Relaxed crystal structures

ZnO (P63mc), relaxed in HSE06:
{"group": "P6_3mc", "cell": {"a": 3.24, "c": 10.505}, "sites": [["Zn", "2a", 0, 0, 0], ["Zn", "2b", "1/3", "2/3", 0.2503], ["O", "2a", 0, 0, 0.1889], ["O", "2b", "1/3", "2/3", 0.4387]]}

ZnO (R3m), relaxed in HSE06:
{"group": "R3m", "cell": {"a": 3.242, "c": 23.597}, "sites": [["Zn", "3a", 0, 0, 0], ["Zn", "3a", 0, 0, 0.2223], ["Zn", "3a", 0, 0, 0.778], ["O", "3a", 0, 0, 0.0842], ["O", "3a", 0, 0, 0.3063], ["O", "3a", 0, 0, 0.862]]}
